Relaxed structures from a DFT study of Cl substituting for Si at the coherent interface of C54 TiSi2(001) with O-terminated α-quartz SiO2(0001)

They can include metastable forms and reference structures, such as a clean host or a free molecule. Learned potentials proposed many of the starting structures, and made any amorphous part.

A periodic cell (ClO36Si52Ti19), relaxed in r2SCAN with the first 18 atoms held:
108
Lattice="7.1153 4.1324 0 -7.1577 4.1324 0 -1.769 0.4366 24.2586" pbc="T T T"
Si -3.811 5.605 0.044
Si -1.422 1.471 0.061
Si 0.935 5.606 0.055
Si -5.928 4.084 0.247
Si -1.172 4.086 0.249
Si 3.59 4.079 0.243
Si -2.284 0.858 21.632
Si -4.676 4.954 21.62
Si 0.068 4.98 21.626
O -5.15 3.595 22.317
O -0.385 3.609 22.315
O -2.787 7.751 22.315
O -2.396 1.996 22.814
O -4.781 6.104 22.794
O -0.05 6.122 22.802
Ti -5.499 3.092 24.097
Ti -0.74 3.095 24.093
Ti -3.137 7.232 24.092
Ti -0.168 0.68 2.198
Si 2.201 2.07 2.242
Ti -2.569 4.81 2.2
Ti 2.191 4.807 2.191
Si -0.202 6.205 2.242
Si -2.559 2.076 2.252
Si -4.941 3.387 2.275
Si -0.183 3.384 2.279
Si 4.571 3.379 2.277
Si -0.124 2.064 4.394
Si -2.572 3.414 4.379
Si 2.186 3.41 4.357
Ti -4.933 4.807 4.39
Ti -0.176 4.812 4.386
Ti 4.597 4.797 4.39
Si -2.513 6.188 4.398
Si 2.24 6.177 4.367
Si -0.234 7.549 4.366
Si 0.989 1.327 6.523
Ti -1.351 2.734 6.545
Ti 3.396 2.728 6.519
Si 1.049 4.124 6.486
Si -3.695 4.161 6.51
Si -1.39 5.486 6.548
Si 3.377 5.473 6.489
Ti 1.023 6.879 6.477
Si 5.826 4.116 6.558
Si 1.044 5.461 8.521
Ti -3.657 2.728 8.595
Ti 1.051 2.743 8.64
Si 3.396 4.152 8.63
Si -1.337 1.326 8.686
Si -6.079 4.089 8.658
Si -1.289 4.132 8.697
Si -3.735 5.497 8.666
Ti -1.319 6.835 8.771
Si -4.817 3.394 10.62
Si 4.447 3.593 10.738
Si -2.604 1.934 10.846
Si 2.14 1.924 10.796
Si -0.173 3.197 10.766
Ti 2.062 4.789 10.78
Ti -2.547 4.856 10.793
Ti -7.27 4.685 10.867
Cl -0.301 6.086 11.37
Si 3.172 3.034 12.564
Si -1.581 3.075 12.552
Ti -4.999 4.37 12.753
O -6.977 4.606 12.937
O 2.357 4.462 13.007
O -2.561 4.412 13.12
O -5.029 2.832 13.858
O -3.101 6.819 13.93
O -0.832 2.644 13.954
Si -0.069 1.257 14.334
Si 2.413 5.486 14.324
Si -2.443 5.434 14.44
O 3.898 5.449 14.942
O -5.699 5.566 14.914
O -0.945 5.585 14.952
O -0.866 0.501 15.51
O 1.454 4.854 15.468
O -3.334 4.789 15.615
Si 0.006 5.018 16.144
Si 4.791 4.913 16.166
Si -4.824 5.017 16.196
O -0.508 3.604 16.716
O 4.234 3.542 16.785
O -5.363 3.626 16.764
O -2.277 1.857 17.366
O -0.008 6.02 17.406
O -4.841 6.076 17.403
Si -1.38 3.053 17.971
Si 3.314 3.055 18.025
Si 0.905 7.195 18.024
O -2.346 4.181 18.593
O 2.402 4.233 18.622
O -7.165 4.19 18.651
O -5.2 2.563 19.175
O -0.399 2.555 19.151
O -2.886 6.634 19.192
Si -7.054 5.309 19.821
Si -2.302 5.262 19.804
Si 2.46 5.322 19.822
O -5.539 5.452 20.338
O -0.798 5.461 20.34
O -3.146 1.356 20.351
O -3.169 4.792 21.075
O -7.927 4.885 21.101
O 1.582 4.863 21.088

A periodic cell (ClO36Si52Ti19), relaxed in r2SCAN with the first 18 atoms held:
108
Lattice="7.1153 4.1324 0 -7.1577 4.1324 0 -1.769 0.4366 24.2586" pbc="T T T"
Si -3.811 5.605 0.044
Si -1.422 1.471 0.061
Si 0.935 5.606 0.055
Si -5.928 4.084 0.247
Si -1.172 4.086 0.249
Si 3.59 4.079 0.243
Si -2.284 0.858 21.632
Si -4.676 4.954 21.62
Si 0.068 4.98 21.626
O -5.15 3.595 22.317
O -0.385 3.609 22.315
O -2.787 7.751 22.315
O -2.396 1.996 22.814
O -4.781 6.104 22.794
O -0.05 6.122 22.802
Ti -5.499 3.092 24.097
Ti -0.74 3.095 24.093
Ti -3.137 7.232 24.092
Ti -0.172 0.679 2.197
Si -2.564 2.074 2.25
Si 2.196 2.066 2.246
Ti -2.568 4.809 2.197
Ti 2.188 4.809 2.185
Si -0.202 6.208 2.247
Si -4.939 3.39 2.276
Si -0.186 3.381 2.278
Si 4.571 3.378 2.273
Si 2.175 3.414 4.349
Si -0.131 2.061 4.393
Si -2.573 3.412 4.374
Ti -4.936 4.806 4.395
Ti -0.181 4.808 4.386
Ti 4.582 4.801 4.381
Si -2.518 6.183 4.383
Si 2.224 6.19 4.365
Si -0.241 7.551 4.366
Si 0.988 1.336 6.522
Ti -1.352 2.73 6.545
Ti 3.394 2.736 6.488
Si -3.697 4.134 6.5
Si 1.049 4.125 6.489
Si 5.805 4.149 6.526
Si -1.385 5.482 6.526
Si 3.362 5.49 6.487
Ti 1.007 6.882 6.496
Ti -3.655 2.739 8.629
Si 3.41 4.177 8.561
Si -3.77 5.477 8.625
Si 1.058 5.464 8.572
Si -1.336 1.33 8.748
Ti 1.039 2.737 8.652
Si -6.103 4.119 8.675
Si -1.312 4.134 8.68
Ti -1.373 6.876 8.664
Si 0.003 6.095 10.603
Si 2.371 2.065 10.703
Si -4.918 3.373 10.691
Si 4.467 3.502 10.699
Si -2.574 1.898 10.834
Si -0.107 3.558 10.795
Ti -2.569 4.772 10.777
Ti -7.194 4.703 11.041
Ti 2.228 4.788 10.997
Si -1.441 2.981 12.555
Cl -1.691 7.506 12.656
Ti -4.768 4.674 12.849
O 2.204 4.82 12.828
O -2.443 4.271 13.032
O -6.643 4.993 13.033
O -3.818 6.092 13.732
O -4.948 3.09 13.834
O -0.828 2.689 14.053
Si 2.321 5.66 14.213
Si -2.645 5.242 14.425
Si -0.003 1.366 14.509
O 3.772 5.453 14.899
O -1.201 5.675 14.962
O 1.263 5.088 15.306
O -0.978 0.454 15.412
O -5.823 5.681 15.367
O -3.356 4.572 15.72
Si 4.697 4.919 16.095
Si -0.143 5.115 16.075
Si -4.8 4.923 16.37
O 4.128 3.556 16.741
O -0.542 3.66 16.661
O -5.387 3.518 16.842
O -2.284 1.864 17.297
O -0.143 6.036 17.404
O -4.675 5.899 17.638
Si -1.391 3.063 17.912
Si 0.825 7.136 18.069
Si -3.79 7.167 18.072
O -2.348 4.171 18.599
O -7.196 4.174 18.683
O 2.407 4.172 18.674
O -0.397 2.547 19.084
O 1.815 6.618 19.229
O -2.747 6.699 19.209
Si -7.062 5.326 19.809
Si -2.28 5.269 19.791
Si 2.443 5.277 19.853
O -0.773 5.435 20.332
O -3.162 1.358 20.364
O -5.555 5.463 20.358
O -3.17 4.822 21.061
O 1.597 4.825 21.145
O -7.929 4.923 21.106

A periodic cell (ClO36Si52Ti19), relaxed in r2SCAN with the first 18 atoms held:
108
Lattice="7.1153 4.1324 0 -7.1577 4.1324 0 -1.769 0.4366 24.2586" pbc="T T T"
Si -3.811 5.605 0.044
Si -1.422 1.471 0.061
Si 0.935 5.606 0.055
Si -5.928 4.084 0.247
Si -1.172 4.086 0.249
Si 3.59 4.079 0.243
Si -2.284 0.858 21.632
Si -4.676 4.954 21.62
Si 0.068 4.98 21.626
O -5.15 3.595 22.317
O -0.385 3.609 22.315
O -2.787 7.751 22.315
O -2.396 1.996 22.814
O -4.781 6.104 22.794
O -0.05 6.122 22.802
Ti -5.499 3.092 24.097
Ti -0.74 3.095 24.093
Ti -3.137 7.232 24.092
Ti -0.167 0.682 2.195
Si -2.559 2.079 2.245
Si 2.2 2.073 2.239
Ti -2.566 4.811 2.195
Ti 2.191 4.813 2.182
Si -0.198 6.209 2.242
Si -4.934 3.394 2.27
Si -0.181 3.386 2.278
Si 4.575 3.379 2.268
Si 2.188 3.424 4.34
Si -0.127 2.062 4.391
Si -2.564 3.413 4.371
Ti -4.923 4.81 4.383
Ti -0.174 4.817 4.387
Ti 4.597 4.801 4.373
Si -2.503 6.185 4.38
Si 2.234 6.192 4.356
Si -0.231 7.554 4.365
Si 0.996 1.331 6.506
Ti -1.35 2.728 6.547
Ti 3.403 2.73 6.466
Si 1.049 4.116 6.477
Si 5.819 4.134 6.539
Si -3.68 4.158 6.495
Si 3.379 5.488 6.461
Ti 1.026 6.887 6.482
Si -1.38 5.499 6.554
Si 3.42 4.17 8.499
Ti -3.664 2.741 8.589
Ti 1.053 2.731 8.621
Si -6.078 4.12 8.645
Si -3.746 5.507 8.639
Si 1.1 5.459 8.55
Si -1.346 1.347 8.726
Si -1.291 4.141 8.686
Ti -1.365 6.894 8.75
Si -4.917 3.348 10.664
Ti 2.378 4.706 10.749
Si 0.169 5.98 10.665
Si 2.208 2.003 10.751
Si -2.643 2.179 10.831
Si -0.045 3.513 10.817
Ti -2.514 4.9 10.754
Ti -0.057 0.637 10.884
Cl -2.267 7.527 11.167
Si -1.53 3.164 12.529
Ti -5.078 4.484 12.764
Si 2.687 2.878 12.899
O 2.338 4.515 13.013
O -7.023 4.681 12.963
O -2.492 4.523 13.063
O -5.101 2.897 13.825
O -3.098 6.918 13.851
O -0.927 2.677 13.982
Si 2.339 5.568 14.324
Si -0.172 1.29 14.379
Si -2.498 5.518 14.404
O 3.787 5.548 15.011
O -1.037 5.663 15.011
O -5.896 5.64 15.121
O 1.353 4.878 15.412
O -1.015 0.458 15.464
O -3.462 4.845 15.504
Si 4.691 4.924 16.179
Si -4.892 5.016 16.238
Si -0.065 5.038 16.15
O -0.572 3.614 16.704
O 4.118 3.547 16.77
O -5.362 3.583 16.77
O -2.297 1.832 17.405
O -0.024 6.003 17.44
O -4.827 6 17.505
Si -1.404 3.046 17.979
Si 0.899 7.178 18.039
Si 3.289 3.038 18.062
O -2.363 4.181 18.604
O -7.159 4.192 18.65
O 2.371 4.207 18.663
O -0.4 2.558 19.144
O -5.207 2.553 19.193
O -2.851 6.656 19.197
Si -7.053 5.314 19.818
Si -2.298 5.269 19.807
Si 2.455 5.315 19.841
O -5.541 5.458 20.343
O -0.789 5.454 20.334
O -3.147 1.354 20.352
O -3.167 4.805 21.078
O -7.928 4.889 21.097
O 1.59 4.866 21.117

A periodic cell (ClO36Si52Ti19), relaxed in r2SCAN with the first 18 atoms held:
108
Lattice="7.1153 4.1324 0 -7.1577 4.1324 0 -1.769 0.4366 24.2586" pbc="T T T"
Si -3.811 5.605 0.044
Si -1.422 1.471 0.061
Si 0.935 5.606 0.055
Si -5.928 4.084 0.247
Si -1.172 4.086 0.249
Si 3.59 4.079 0.243
Si -2.284 0.858 21.632
Si -4.676 4.954 21.62
Si 0.068 4.98 21.626
O -5.15 3.595 22.317
O -0.385 3.609 22.315
O -2.787 7.751 22.315
O -2.396 1.996 22.814
O -4.781 6.104 22.794
O -0.05 6.122 22.802
Ti -5.499 3.092 24.097
Ti -0.74 3.095 24.093
Ti -3.137 7.232 24.092
Ti -0.183 0.661 2.187
Si -2.578 2.061 2.243
Si 2.184 2.058 2.239
Ti -2.586 4.797 2.192
Ti 2.174 4.793 2.186
Si -0.219 6.194 2.246
Si -4.957 3.366 2.27
Si -0.198 3.366 2.272
Si 4.56 3.368 2.272
Si -0.155 2.038 4.372
Si -2.619 3.406 4.356
Si 2.143 3.398 4.359
Ti -4.97 4.791 4.375
Ti -0.214 4.786 4.382
Ti 4.548 4.792 4.378
Si -2.563 6.171 4.387
Si 2.194 6.169 4.371
Si -0.267 7.53 4.355
Si 0.965 1.324 6.501
Ti -1.397 2.701 6.483
Ti 3.362 2.74 6.52
Si -3.764 4.118 6.504
Si 1.013 4.1 6.506
Si 5.77 4.138 6.518
Si -1.44 5.436 6.501
Si 3.304 5.453 6.49
Ti 0.953 6.843 6.494
Si -1.454 1.296 8.649
Ti -3.781 2.695 8.59
Ti 0.906 2.713 8.648
Si -6.237 4.095 8.63
Si 0.915 5.439 8.622
Si -3.885 5.46 8.606
Ti -1.471 6.817 8.6
Si -1.469 4.042 8.653
Si 3.424 4.186 8.716
Si -5.068 3.33 10.616
Si 2.088 1.967 10.729
Ti -2.736 4.713 10.723
Si -0.19 6.136 10.69
Si -2.731 7.256 10.743
Si -0.189 3.707 10.763
Ti 2.15 4.749 10.856
Ti -7.323 4.671 10.952
Cl -2.353 1.638 12.037
Si 3.134 2.884 12.704
Si -1.213 3.29 12.733
Ti -5.01 4.492 12.745
O -6.962 4.718 12.99
O -2.363 4.447 13.141
O 2.392 4.405 13.061
O -4.951 2.841 13.77
O -2.909 6.915 13.968
O -0.557 2.795 14.132
Si 2.476 5.517 14.319
Si 0.033 1.306 14.441
Si -2.332 5.5 14.464
O -5.596 5.509 14.987
O 3.954 5.521 14.97
O -0.831 5.617 14.974
O 1.546 4.91 15.508
O -0.818 0.559 15.57
O -3.217 4.816 15.625
Si 4.825 4.973 16.199
Si 0.098 5.054 16.183
Si -4.692 5.001 16.253
O -5.221 3.612 16.829
O 4.274 3.602 16.822
O -0.421 3.652 16.78
O -2.244 1.926 17.389
O -4.75 6.081 17.437
O 0.046 6.075 17.427
Si -1.346 3.115 18
Si 3.352 3.106 18.053
Si 0.961 7.238 18.054
O -7.117 4.262 18.619
O -2.328 4.253 18.582
O 2.405 4.272 18.622
O -0.406 2.606 19.208
O -2.86 6.702 19.24
O -5.206 2.598 19.251
Si -7.049 5.342 19.83
Si -2.295 5.307 19.818
Si 2.459 5.337 19.845
O -5.536 5.477 20.35
O -0.788 5.484 20.347
O -3.144 1.367 20.358
O -3.168 4.803 21.071
O 1.586 4.848 21.1
O -7.929 4.873 21.09

A periodic cell (ClO36Si52Ti19), relaxed in r2SCAN with the first 18 atoms held:
108
Lattice="7.1153 4.1324 0 -7.1577 4.1324 0 -1.769 0.4366 24.2586" pbc="T T T"
Si -3.811 5.605 0.044
Si -1.422 1.471 0.061
Si 0.935 5.606 0.055
Si -5.928 4.084 0.247
Si -1.172 4.086 0.249
Si 3.59 4.079 0.243
Si -2.284 0.858 21.632
Si -4.676 4.954 21.62
Si 0.068 4.98 21.626
O -5.15 3.595 22.317
O -0.385 3.609 22.315
O -2.787 7.751 22.315
O -2.396 1.996 22.814
O -4.781 6.104 22.794
O -0.05 6.122 22.802
Ti -5.499 3.092 24.097
Ti -0.74 3.095 24.093
Ti -3.137 7.232 24.092
Ti -0.193 0.622 2.197
Ti -2.599 4.756 2.195
Ti 2.163 4.753 2.199
Si -2.583 2.021 2.254
Si 2.182 2.016 2.257
Si -4.971 3.329 2.279
Si -0.212 3.326 2.279
Si 4.548 3.333 2.273
Si -0.228 6.141 2.254
Si -0.139 1.987 4.394
Si 2.147 3.344 4.388
Si -2.608 3.35 4.371
Ti -4.954 4.737 4.407
Ti -0.192 4.734 4.401
Ti 4.563 4.741 4.394
Si -2.57 6.132 4.382
Si 2.214 6.119 4.397
Si -0.221 7.468 4.36
Ti -1.397 2.613 6.505
Si -3.737 4.037 6.539
Si 5.806 3.982 6.464
Si -1.463 5.393 6.477
Si 3.315 5.372 6.521
Ti 0.974 6.753 6.543
Si 0.962 1.241 6.551
Ti 3.358 2.636 6.558
Si 1.013 4.018 6.55
Si -1.436 1.054 8.571
Si -1.289 4.139 8.564
Ti -3.657 2.599 8.659
Ti 0.946 2.629 8.72
Si -6.131 4.011 8.672
Si 3.393 4.064 8.721
Si -3.777 5.347 8.687
Ti -1.391 6.737 8.662
Si 0.951 5.34 8.756
Si -1.401 2.586 10.304
Si -5.012 3.178 10.658
Si -2.779 7.144 10.716
Si -5.038 5.947 10.827
Ti 2.207 4.645 10.937
Si -0.198 5.963 10.86
Ti -7.25 4.518 10.985
Ti -2.647 4.627 10.973
Si -0.073 3.677 11.884
Cl -2.316 1.139 12.04
Si 3.088 2.881 12.753
Ti -4.919 4.284 12.796
O -6.859 4.7 12.945
O -2.887 4.494 13.047
O 2.369 4.369 13.126
O -0.19 3.048 13.471
O -5.201 2.743 13.835
O -2.989 6.874 13.991
Si 0.096 1.601 14.19
Si -2.467 5.375 14.37
Si 2.368 5.467 14.387
O -0.94 5.475 14.843
O -5.582 5.686 14.909
O 3.829 5.606 15.008
O -0.861 1.012 15.344
O 1.451 4.829 15.547
O -3.288 4.765 15.623
Si -2.277 0.961 16.134
Si -0.031 5.041 16.121
Si -4.761 5.085 16.197
O 4.411 3.658 16.748
O -0.521 3.649 16.752
O -5.385 3.728 16.762
O -0.064 6.121 17.322
O -2.288 1.933 17.419
O -4.702 6.168 17.375
Si -1.383 3.118 18.015
Si 3.449 3.162 17.969
Si 0.876 7.249 17.993
O -7.182 4.251 18.633
O -2.352 4.252 18.614
O 2.491 4.308 18.561
O -5.25 2.579 19.151
O -0.401 2.612 19.195
O -2.811 6.73 19.184
Si -7.06 5.343 19.824
Si -2.296 5.338 19.813
Si 2.46 5.354 19.796
O -5.543 5.455 20.344
O -3.163 1.398 20.376
O -0.794 5.498 20.356
O 1.57 4.852 21.045
O -3.167 4.849 21.075
O -7.931 4.888 21.097

A periodic cell (O36Si53Ti19), relaxed in r2SCAN with the first 18 atoms held:
108
Lattice="7.1153 4.1324 0 -7.1577 4.1324 0 -1.769 0.4366 24.2586" pbc="T T T"
Si -3.811 5.605 0.044
Si -1.422 1.471 0.061
Si 0.935 5.606 0.055
Si -5.928 4.084 0.247
Si -1.172 4.086 0.249
Si 3.59 4.079 0.243
Si -2.284 0.858 21.632
Si -4.676 4.954 21.62
Si 0.068 4.98 21.626
O -5.15 3.595 22.317
O -0.385 3.609 22.315
O -2.787 7.751 22.315
O -2.396 1.996 22.814
O -4.781 6.104 22.794
O -0.05 6.122 22.802
Ti -5.499 3.092 24.097
Ti -0.74 3.095 24.093
Ti -3.137 7.232 24.092
Ti -0.189 0.63 2.194
Ti -2.59 4.765 2.195
Ti 2.17 4.76 2.196
Si -2.578 2.028 2.255
Si 2.185 2.023 2.251
Si -4.963 3.334 2.274
Si -0.203 3.334 2.273
Si 4.551 3.336 2.276
Si -0.222 6.156 2.25
Si -0.131 1.999 4.382
Si 2.165 3.347 4.379
Si -2.602 3.36 4.368
Ti -4.946 4.744 4.394
Ti -0.185 4.745 4.386
Ti 4.573 4.747 4.393
Si -2.542 6.138 4.395
Si 2.222 6.123 4.388
Si -0.238 7.486 4.365
Si 0.969 1.249 6.513
Ti -1.386 2.634 6.502
Si -3.739 4.045 6.527
Si 1.023 4.046 6.523
Si 5.787 4.028 6.511
Si -1.423 5.379 6.499
Si 3.335 5.362 6.516
Ti 0.975 6.779 6.515
Ti 3.374 2.626 6.564
Si -1.352 1.224 8.619
Ti -3.741 2.597 8.618
Ti 1.085 2.62 8.648
Si -1.381 4.046 8.624
Si -6.108 4.028 8.658
Si 3.402 4.04 8.717
Si -3.725 5.32 8.741
Si 0.904 5.371 8.654
Ti -1.387 6.747 8.652
Si -0.296 3.203 10.588
Si -2.451 1.849 10.689
Si -5.007 3.226 10.684
Si 4.701 3.439 10.78
Si -4.909 6.036 10.848
Si -0.21 5.991 10.83
Ti 1.994 4.64 10.904
Ti -7.248 4.692 10.915
Ti -2.548 4.521 11.088
Si 3.403 3.135 12.61
Si -0.19 4.258 12.554
Ti -5.02 4.354 12.828
O -6.99 4.856 12.903
O 2.752 4.638 12.998
O -3.009 4.535 13.154
O -5.261 2.82 13.849
O -0.358 3.116 13.846
O -3.08 6.9 14.056
Si 0.017 1.605 14.269
Si 2.432 5.563 14.346
Si -2.535 5.418 14.452
O -0.999 5.545 14.908
O -5.595 5.601 14.854
O -3.288 1.615 15.102
O -0.88 0.889 15.403
O 1.436 4.816 15.384
O -3.3 4.82 15.735
Si -0.003 5.024 16.091
Si -2.3 0.964 16.184
Si -4.809 5.093 16.214
O -0.48 3.632 16.743
O -5.396 3.727 16.78
O 4.319 3.667 16.75
O 0.009 6.068 17.325
O -4.821 6.207 17.367
O -2.242 1.913 17.479
Si -1.338 3.122 18.023
Si 3.376 3.158 17.975
Si 0.881 7.237 18.012
O -7.199 4.226 18.645
O -2.316 4.252 18.611
O 2.451 4.322 18.577
O -5.237 2.601 19.177
O -0.359 2.617 19.203
O -2.863 6.704 19.165
Si -7.056 5.333 19.826
Si -2.299 5.337 19.811
Si 2.458 5.366 19.813
O -5.538 5.441 20.338
O -3.158 1.393 20.374
O -0.798 5.514 20.359
O -3.167 4.843 21.073
O -7.93 4.891 21.1
O 1.573 4.86 21.06

A periodic cell (ClO36Si52Ti19), relaxed in r2SCAN with the first 18 atoms held:
108
Lattice="7.1153 4.1324 0 -7.1577 4.1324 0 -1.769 0.4366 24.2586" pbc="T T T"
Si -3.811 5.605 0.044
Si -1.422 1.471 0.061
Si 0.935 5.606 0.055
Si -5.928 4.084 0.247
Si -1.172 4.086 0.249
Si 3.59 4.079 0.243
Si -2.284 0.858 21.632
Si -4.676 4.954 21.62
Si 0.068 4.98 21.626
O -5.15 3.595 22.317
O -0.385 3.609 22.315
O -2.787 7.751 22.315
O -2.396 1.996 22.814
O -4.781 6.104 22.794
O -0.05 6.122 22.802
Ti -5.499 3.092 24.097
Ti -0.74 3.095 24.093
Ti -3.137 7.232 24.092
Ti -0.17 0.665 2.191
Si -2.566 2.063 2.241
Si 2.197 2.058 2.237
Ti -2.575 4.801 2.189
Ti 2.185 4.798 2.186
Si -0.208 6.196 2.243
Si -4.944 3.371 2.27
Si -0.183 3.37 2.27
Si 4.573 3.372 2.273
Si -0.118 2.037 4.368
Si -2.586 3.407 4.353
Si 2.193 3.4 4.35
Ti -4.928 4.787 4.38
Ti -0.173 4.791 4.376
Ti 4.593 4.797 4.382
Si -2.518 6.175 4.38
Si 2.237 6.167 4.375
Si -0.219 7.531 4.361
Si 1.012 1.329 6.503
Ti -1.356 2.717 6.472
Ti 3.408 2.723 6.51
Si -3.702 4.125 6.51
Si 1.053 4.082 6.469
Si 5.812 4.118 6.511
Si -1.391 5.427 6.525
Si 3.362 5.458 6.503
Ti 1.003 6.832 6.503
Si -1.278 1.355 8.638
Ti -3.654 2.696 8.638
Ti 1.045 2.713 8.625
Si -6.055 4.111 8.611
Si -1.289 4.097 8.634
Si 3.455 4.128 8.647
Si 0.98 5.348 8.617
Si -3.712 5.476 8.64
Ti -1.364 6.862 8.623
Si 0.133 6.444 10.54
Si 2.241 2.014 10.723
Si -4.828 3.415 10.675
Ti -0.024 0.649 10.839
Si -2.349 1.971 10.768
Si 4.577 3.517 10.766
Ti -2.519 4.824 10.793
Ti 2.276 4.827 10.777
Cl -0.197 4.797 11.948
Si 3.198 3.018 12.648
Ti -4.995 4.553 12.759
Si -2.279 2.827 12.928
O -6.978 4.812 12.884
O 2.475 4.514 13.021
O -2.777 4.45 13.215
O -5.109 2.906 13.829
O -0.981 2.702 13.945
O -2.956 6.949 13.974
Si -0.145 1.35 14.324
Si 2.373 5.569 14.309
Si -2.502 5.507 14.516
O -1.002 5.552 15.014
O -5.812 5.671 14.98
O 3.812 5.61 15.055
O -0.96 0.514 15.437
O 1.409 4.867 15.413
O -3.43 4.895 15.671
Si 4.745 4.937 16.186
Si -0.003 5.001 16.162
Si -4.928 5.087 16.235
O -0.489 3.577 16.737
O 4.17 3.558 16.773
O -5.436 3.669 16.761
O -2.244 1.829 17.422
O 0.005 5.996 17.431
O -4.918 6.114 17.467
Si -1.364 3.049 18
Si 3.283 3.075 18.043
Si 0.884 7.201 18.038
O -2.335 4.188 18.593
O 2.397 4.269 18.636
O -7.196 4.186 18.672
O -5.192 2.596 19.177
O -0.391 2.567 19.19
O -2.89 6.641 19.181
Si -7.057 5.308 19.837
Si -2.302 5.272 19.802
Si 2.462 5.355 19.833
O -5.538 5.447 20.338
O -0.799 5.47 20.341
O -3.14 1.373 20.354
O -3.169 4.799 21.07
O -7.923 4.88 21.118
O 1.585 4.884 21.093

A periodic cell (ClO36Si52Ti19), relaxed in r2SCAN with the first 18 atoms held:
108
Lattice="7.1153 4.1324 0 -7.1577 4.1324 0 -1.769 0.4366 24.2586" pbc="T T T"
Si -3.811 5.605 0.044
Si -1.422 1.471 0.061
Si 0.935 5.606 0.055
Si -5.928 4.084 0.247
Si -1.172 4.086 0.249
Si 3.59 4.079 0.243
Si -2.284 0.858 21.632
Si -4.676 4.954 21.62
Si 0.068 4.98 21.626
O -5.15 3.595 22.317
O -0.385 3.609 22.315
O -2.787 7.751 22.315
O -2.396 1.996 22.814
O -4.781 6.104 22.794
O -0.05 6.122 22.802
Ti -5.499 3.092 24.097
Ti -0.74 3.095 24.093
Ti -3.137 7.232 24.092
Ti -0.156 0.7 2.198
Si -2.546 2.097 2.249
Si 2.212 2.085 2.242
Ti -2.551 4.829 2.196
Ti 2.205 4.83 2.185
Si -0.189 6.228 2.24
Si -4.921 3.414 2.277
Si -0.167 3.402 2.275
Si 4.588 3.399 2.273
Si 2.211 3.435 4.343
Si -0.102 2.087 4.392
Si -2.542 3.437 4.375
Ti -4.906 4.831 4.396
Ti -0.143 4.832 4.379
Ti 4.617 4.827 4.38
Si -2.48 6.205 4.377
Si 2.257 6.212 4.362
Si -0.204 7.576 4.363
Si 1.03 1.383 6.525
Ti -1.319 2.775 6.549
Ti 3.444 2.768 6.482
Si 1.091 4.145 6.483
Si -3.658 4.171 6.506
Si 5.847 4.184 6.516
Si -1.339 5.511 6.516
Si 3.405 5.524 6.484
Ti 1.055 6.916 6.486
Si 1.113 5.473 8.537
Ti -3.627 2.764 8.639
Si 3.446 4.195 8.552
Si -3.681 5.531 8.635
Ti -1.284 6.917 8.635
Si -1.287 1.389 8.724
Ti 1.057 2.776 8.662
Si -5.998 4.168 8.652
Si -1.278 4.191 8.704
Si 4.496 3.55 10.582
Si 0.058 6.168 10.624
Si 2.397 2.083 10.695
Si -4.872 3.41 10.709
Si -0.104 3.662 10.803
Ti 0.045 0.746 10.909
Si -2.51 1.878 10.858
Ti -2.48 5.01 10.876
Ti 2.249 4.829 10.975
Si -1.5 3.039 12.561
Cl -0.928 6.593 12.576
O 2.186 4.847 12.805
Ti -4.846 4.708 12.859
O -6.777 4.995 12.943
O -2.591 4.213 13.1
O -3.825 6.155 13.717
O -5.096 3.111 13.82
O -0.862 2.718 14.036
Si 2.219 5.687 14.197
Si -0.109 1.339 14.434
Si -2.743 5.239 14.465
O 3.656 5.515 14.925
O -1.344 5.646 15.116
O -1.115 0.414 15.285
O 1.151 5.074 15.259
O -5.922 5.62 15.288
O -3.499 4.523 15.702
Si 4.606 4.896 16.057
Si -0.205 5.06 16.112
Si -4.93 4.894 16.345
O 4.033 3.528 16.691
O -0.563 3.583 16.665
O -5.526 3.499 16.827
O -2.296 1.789 17.294
O -0.155 5.934 17.474
O -4.791 5.892 17.595
Si -1.413 2.992 17.916
Si -3.851 7.122 18.037
Si 0.782 7.08 18.099
O -2.364 4.102 18.608
O -7.241 4.098 18.745
O 2.387 4.136 18.687
O -0.41 2.49 19.082
O -2.78 6.628 19.136
O 1.844 6.601 19.21
Si -2.287 5.23 19.772
Si -7.068 5.286 19.826
Si 2.449 5.255 19.848
O -3.151 1.335 20.35
O -5.555 5.443 20.35
O -0.784 5.421 20.327
O -3.172 4.818 21.059
O 1.598 4.832 21.147
O -7.918 4.922 21.143
